Relaxed structures: Cmcm Pd3S(001) on Fm-3m Ir(110)

1 cell of Pd3S(001) on 2 of Ir(110), with [110] along [1-1-2]; the film is strained by +4.0% and +1.1% in the plane and −5.7% along its normal. The learned potential PET-MAD placed the film on the substrate, for up to three pairs of terminations. DFT then relaxed up to 6 Å on each side of the interface, with the rest of the substrate held and the rest of the film rigid, and the same atoms of each slab alone.

The interface (18 Ir, 12 Pd and 4 S atoms), relaxed in r2SCAN+rVV10:
34
Lattice="2.71 3.8326 0 -2.71 3.8326 0 0 0 35.84" pbc="T T F"
Ir -2.705 3.831 6.681
Ir 0.005 3.831 6.681
Ir -1.351 1.916 7.88
Ir -1.351 5.748 7.88
Ir -2.708 3.832 9.278
Ir 0.002 3.832 9.278
Ir -1.355 1.916 10.658
Ir -1.355 5.748 10.658
Ir 0 0 11.978
Ir 0 3.833 11.978
Ir 1.347 1.916 13.322
Ir 1.35 5.748 13.316
Ir -0.009 3.843 14.704
Ir 2.701 3.821 14.704
Ir 1.336 1.915 16.045
Ir 1.351 5.748 16.071
Ir -0.006 3.866 17.345
Ir -0.006 7.63 17.345
Pd 1.201 1.915 18.714
Pd -2.316 3.437 20.072
Pd 0.392 4.221 20.074
S -0.558 1.91 20.213
Pd 1.235 1.912 21.634
Pd -0.661 3.428 23.111
Pd 2.049 4.229 23.112
S 0.263 5.745 23.127
Pd 1.213 1.912 24.607
S -0.54 1.912 26.077
Pd -2.299 3.42 26.086
Pd 0.413 4.237 26.089
Pd 1.167 1.909 27.594
Pd -0.882 3.382 28.83
Pd 1.827 4.266 28.824
S 0.094 5.739 29.205

The strained slab of Cmcm Pd3S(001) alone (12 Pd and 4 S atoms), relaxed in r2SCAN+rVV10:
16
Lattice="2.71 3.8326 0 -2.71 3.8326 0 0 0 24" pbc="T T F"
Pd -1.317 5.737 6.777
S -0.474 1.907 7.978
Pd -2.195 3.408 8.176
Pd 0.516 4.237 8.176
Pd 1.191 1.906 9.601
Pd -0.708 3.409 11.073
Pd 2.001 4.236 11.074
S 0.208 5.74 11.093
Pd 1.172 1.906 12.58
S -0.581 1.906 14.05
Pd -2.34 3.413 14.059
Pd 0.372 4.231 14.062
Pd 1.126 1.903 15.568
Pd -0.923 3.376 16.803
Pd 1.786 4.26 16.797
S 0.053 5.733 17.178

The interface (18 Ir, 12 Pd and 4 S atoms), relaxed in r2SCAN+rVV10:
34
Lattice="2.71 3.8326 0 -2.71 3.8326 0 0 0 35.84" pbc="T T F"
Ir -2.705 3.831 6.553
Ir 0.005 3.831 6.553
Ir -1.351 1.916 7.752
Ir -1.351 5.748 7.752
Ir -2.708 3.832 9.151
Ir 0.002 3.832 9.151
Ir -1.355 1.916 10.53
Ir -1.355 5.748 10.53
Ir 0 0 11.851
Ir 0 3.833 11.851
Ir 1.353 1.916 13.203
Ir 1.353 5.75 13.203
Ir -2.702 3.833 14.577
Ir -0.01 3.833 14.578
Ir 1.359 1.934 15.922
Ir 1.359 5.734 15.921
Ir -0.009 3.834 17.235
Ir -2.691 3.835 17.259
Pd 1.311 2.031 18.825
Pd 1.312 5.639 18.827
S -2.528 3.831 19.527
Pd -0.392 3.839 20.466
Pd 0.354 1.533 22.04
Pd 0.353 6.154 22.036
S 1.228 3.844 22.116
Pd -0.535 3.845 23.555
Pd 1.389 2.33 25.017
S -2.28 3.847 25.043
Pd 1.387 5.359 25.016
Pd -0.526 3.843 26.517
Pd 0.182 1.526 27.947
Pd 0.187 6.156 27.934
S 1.185 3.832 28.135
Pd -0.71 3.845 29.319

The strained slab of Cmcm Pd3S(001) alone (12 Pd and 4 S atoms), relaxed in r2SCAN+rVV10:
16
Lattice="2.71 3.8326 0 -2.71 3.8326 0 0 0 24" pbc="T T F"
S -2.026 3.853 6.759
Pd -1.047 1.493 7.186
Pd 1.662 2.382 7.185
Pd -0.406 3.855 8.409
Pd 0.362 1.522 9.881
Pd 0.361 6.19 9.881
S 1.272 3.857 9.963
Pd -0.499 3.857 11.417
Pd 1.425 2.342 12.879
S -2.244 3.859 12.905
Pd 1.423 5.371 12.879
Pd -0.49 3.855 14.379
Pd 0.218 1.538 15.809
Pd 0.222 6.168 15.797
S 1.22 3.844 15.998
Pd -0.674 3.857 17.182
